Relaxed structures: Fm-3m SrO(100) on Pnma CsPbBr3(010)

5 cells of SrO(100) on 1 of CsPbBr3(010), with [031] along [001]; the film is strained by +3.5% and −2.5% in the plane and +0.0% along its normal. The learned potential PET-MAD placed the film on the substrate, for up to three pairs of terminations. DFT then relaxed up to 6 Å on each side of the interface, with the rest of the substrate held and the rest of the film rigid, and the same atoms of each slab alone.

The interface (24 Br, 8 Cs, 35 O, 8 Pb and 35 Sr atoms), relaxed in r2SCAN+rVV10:
110
Lattice="7.9385 0 0 0 8.429 0 0 0 53.76" pbc="T T F"
Br 0.334 0.029 7.21
Br 3.622 4.257 7.215
Cs 7.91 3.66 7.497
Cs 4.011 7.874 7.498
Br 5.485 1.664 9.817
Br 6.424 5.88 9.819
Pb 3.96 4.213 10.138
Pb 0.011 8.424 10.134
Br 1.503 2.573 10.607
Br 2.468 6.785 10.607
Cs 3.791 0.582 13.169
Br 4.482 4.184 13.169
Cs 0.179 4.796 13.169
Br 7.426 8.398 13.169
Br 1.507 2.561 15.7
Br 2.463 6.776 15.7
Pb 0 0 16.108
Pb 3.969 4.215 16.108
Br 5.476 1.653 16.517
Br 6.432 5.868 16.517
Br 0.513 0.031 19.047
Cs 7.76 3.633 19.047
Br 3.457 4.245 19.047
Cs 4.148 7.847 19.047
Br 5.476 1.653 21.578
Br 6.432 5.868 21.578
Pb 0 0 21.987
Pb 3.969 4.215 21.987
Br 1.507 2.561 22.395
Br 2.463 6.776 22.395
Br 7.565 0.016 24.881
Cs 3.824 0.53 24.924
Cs 0.196 4.83 24.898
Br 4.275 4.373 25.065
Br 1.478 2.902 27.788
Pb 4.056 4.427 27.821
Br 2.636 7.069 27.839
Br 5.386 1.749 27.969
Br 6.63 5.92 27.974
Pb 0.04 0.224 28.34
O 0.076 0.253 30.578
Sr 0.923 2.901 31.017
Sr 2.553 7.768 31.044
Sr 5.549 1.176 31.082
Sr 7.177 6.051 31.069
O 3.239 1.969 31.284
O 6.428 3.626 31.29
Sr 4.056 4.476 31.285
O 1.678 5.315 31.274
O 4.851 6.987 31.294
Sr 0.082 0.262 33.702
O 5.67 1.097 33.667
Sr 3.236 1.926 33.703
O 0.859 2.736 33.667
Sr 6.452 3.61 33.715
O 4.05 4.475 33.722
Sr 1.651 5.335 33.707
O 7.24 6.214 33.674
Sr 4.854 7.025 33.71
O 2.425 7.851 33.654
O 0.08 0.26 36.265
Sr 5.636 1.103 36.265
O 3.255 1.946 36.265
Sr 0.873 2.789 36.265
O 6.43 3.632 36.265
Sr 4.049 4.474 36.265
O 1.667 5.317 36.265
Sr 7.224 6.16 36.265
O 4.843 7.003 36.265
Sr 2.461 7.846 36.265
Sr 0.08 0.26 38.839
O 5.636 1.103 38.839
Sr 3.255 1.946 38.839
O 0.873 2.789 38.839
Sr 6.43 3.632 38.839
O 4.049 4.474 38.839
Sr 1.667 5.317 38.839
O 7.224 6.16 38.839
Sr 4.843 7.003 38.839
O 2.461 7.846 38.839
O 0.08 0.26 41.412
Sr 5.636 1.103 41.412
O 3.255 1.946 41.412
Sr 0.873 2.789 41.412
O 6.43 3.632 41.412
Sr 4.049 4.474 41.412
O 1.667 5.317 41.412
Sr 7.224 6.16 41.412
O 4.843 7.003 41.412
Sr 2.461 7.846 41.412
Sr 0.08 0.263 43.986
O 5.634 1.099 43.987
Sr 3.255 1.949 43.986
O 0.871 2.785 43.987
Sr 6.431 3.635 43.986
O 4.046 4.471 43.987
Sr 1.668 5.321 43.986
O 7.222 6.157 43.987
Sr 4.843 7.006 43.986
O 2.459 7.843 43.987
O 0.077 0.252 46.461
Sr 5.635 1.101 46.528
O 3.252 1.937 46.461
Sr 0.872 2.787 46.528
O 6.427 3.623 46.461
Sr 4.048 4.473 46.528
O 1.664 5.309 46.461
Sr 7.223 6.159 46.528
O 4.84 6.995 46.461
Sr 2.46 7.844 46.528

The strained slab of Fm-3m SrO(100) alone (35 O and 35 Sr atoms), relaxed in r2SCAN+rVV10:
70
Lattice="7.9385 0 0 0 8.429 0 0 0 28.8" pbc="T T F"
Sr 5.637 1.107 6.726
Sr 0.874 2.794 6.727
Sr 4.049 4.481 6.727
Sr 7.224 6.164 6.727
Sr 2.461 7.853 6.727
O 0.078 0.261 6.784
O 3.253 1.944 6.784
O 6.429 3.632 6.784
O 1.666 5.317 6.784
O 4.841 7.003 6.784
O 5.636 1.107 9.239
O 0.873 2.792 9.239
O 4.048 4.478 9.239
O 7.224 6.164 9.239
O 2.461 7.85 9.239
Sr 0.08 0.265 9.264
Sr 3.255 1.951 9.264
Sr 6.43 3.636 9.264
Sr 1.667 5.322 9.264
Sr 4.843 7.008 9.264
O 0.08 0.265 11.828
Sr 5.637 1.108 11.828
O 3.256 1.951 11.828
Sr 0.874 2.794 11.828
O 6.431 3.637 11.828
Sr 4.05 4.48 11.828
O 1.668 5.323 11.828
Sr 7.225 6.166 11.828
O 4.843 7.008 11.828
Sr 2.462 7.851 11.828
Sr 0.08 0.265 14.402
O 5.637 1.108 14.402
Sr 3.256 1.951 14.402
O 0.874 2.794 14.402
Sr 6.431 3.637 14.402
O 4.05 4.48 14.402
Sr 1.668 5.323 14.402
O 7.225 6.166 14.402
Sr 4.843 7.008 14.402
O 2.462 7.851 14.402
O 0.08 0.265 16.976
Sr 5.637 1.108 16.976
O 3.256 1.951 16.976
Sr 0.874 2.794 16.976
O 6.431 3.637 16.976
Sr 4.05 4.48 16.976
O 1.668 5.323 16.976
Sr 7.225 6.166 16.976
O 4.843 7.008 16.976
Sr 2.462 7.851 16.976
Sr 0.081 0.269 19.549
Sr 3.256 1.954 19.549
Sr 6.432 3.64 19.549
Sr 1.669 5.326 19.549
Sr 4.844 7.012 19.549
O 5.635 1.105 19.55
O 0.872 2.79 19.55
O 4.047 4.476 19.55
O 7.223 6.162 19.55
O 2.459 7.848 19.55
O 0.077 0.257 22.024
O 3.253 1.943 22.024
O 6.428 3.628 22.024
O 1.665 5.314 22.024
O 4.841 7 22.024
Sr 5.636 1.107 22.091
Sr 0.873 2.792 22.091
Sr 4.048 4.478 22.091
Sr 7.224 6.164 22.091
Sr 2.461 7.85 22.091

The interface (24 Br, 8 Cs, 35 O, 8 Pb and 35 Sr atoms), relaxed in r2SCAN+rVV10:
110
Lattice="7.9385 0 0 0 8.429 0 0 0 53.76" pbc="T T F"
Br 1.505 2.503 7.207
Br 2.477 6.724 7.207
Pb 3.928 4.142 7.429
Pb 0.044 8.354 7.429
Br 5.606 1.722 7.988
Br 6.309 5.936 7.994
Br 0.515 0.004 10.255
Cs 7.768 3.653 10.306
Br 3.457 4.221 10.259
Cs 4.153 7.87 10.304
Br 5.476 1.653 12.852
Br 6.432 5.868 12.852
Pb 0 0 13.26
Pb 3.969 4.215 13.26
Br 1.507 2.561 13.668
Br 2.463 6.776 13.668
Cs 3.791 0.582 16.199
Br 4.482 4.184 16.199
Cs 0.179 4.796 16.199
Br 7.426 8.398 16.199
Br 1.507 2.561 18.73
Br 2.463 6.776 18.73
Pb 0 0 19.138
Pb 3.969 4.215 19.138
Br 5.476 1.653 19.547
Br 6.432 5.868 19.547
Br 0.513 0.031 22.078
Cs 7.76 3.633 22.078
Br 3.457 4.245 22.078
Cs 4.148 7.847 22.078
Br 5.499 1.669 24.622
Br 6.394 5.918 24.591
Pb 0.009 0.031 25.064
Pb 3.977 4.215 25.085
Br 1.526 2.561 25.406
Br 2.438 6.744 25.417
Cs 7.938 4.844 27.656
Cs 3.995 0.468 27.804
Br 7.641 0.038 28.008
Br 4.343 4.194 28.018
O 4.266 0.189 31.031
Sr 5.083 2.752 31.107
Sr 3.491 6.03 31.101
Sr 6.688 7.756 31.1
Sr 1.852 1.037 31.151
O 5.908 5.265 31.226
O 1.124 6.878 31.219
O 7.451 1.922 31.261
O 2.673 3.524 31.254
Sr 0.322 4.382 31.285
Sr 4.284 0.18 33.637
O 3.497 6.092 33.645
O 1.905 1.011 33.655
Sr 7.441 1.854 33.709
O 5.07 2.702 33.657
Sr 2.71 3.542 33.709
O 0.316 4.4 33.715
Sr 5.862 5.254 33.698
Sr 1.115 6.932 33.693
O 6.657 7.775 33.654
O 4.283 0.182 36.254
Sr 1.901 1.024 36.254
O 7.458 1.867 36.254
Sr 5.077 2.71 36.254
O 2.695 3.553 36.254
Sr 0.314 4.396 36.254
O 5.871 5.239 36.254
Sr 3.489 6.082 36.254
O 1.108 6.925 36.254
Sr 6.665 7.768 36.254
Sr 4.283 0.182 38.828
O 1.901 1.024 38.828
Sr 7.458 1.867 38.828
O 5.077 2.71 38.828
Sr 2.695 3.553 38.828
O 0.314 4.396 38.828
Sr 5.871 5.239 38.828
O 3.489 6.082 38.828
Sr 1.108 6.925 38.828
O 6.665 7.768 38.828
O 4.283 0.182 41.401
Sr 1.901 1.024 41.401
O 7.458 1.867 41.401
Sr 5.077 2.71 41.401
O 2.695 3.553 41.401
Sr 0.314 4.396 41.401
O 5.871 5.239 41.401
Sr 3.489 6.082 41.401
O 1.108 6.925 41.401
Sr 6.665 7.768 41.401
Sr 4.284 0.185 43.975
O 1.899 1.021 43.976
Sr 7.459 1.871 43.975
O 5.074 2.707 43.976
Sr 2.696 3.556 43.975
O 0.311 4.392 43.976
Sr 5.871 5.242 43.975
O 3.487 6.078 43.976
Sr 1.108 6.928 43.975
O 6.662 7.764 43.976
O 4.28 0.173 46.449
O 7.455 1.859 46.449
O 2.692 3.545 46.449
O 5.868 5.23 46.449
O 1.105 6.916 46.449
Sr 1.9 1.023 46.517
Sr 5.076 2.708 46.517
Sr 0.312 4.394 46.517
Sr 3.488 6.08 46.517
Sr 6.663 7.766 46.517
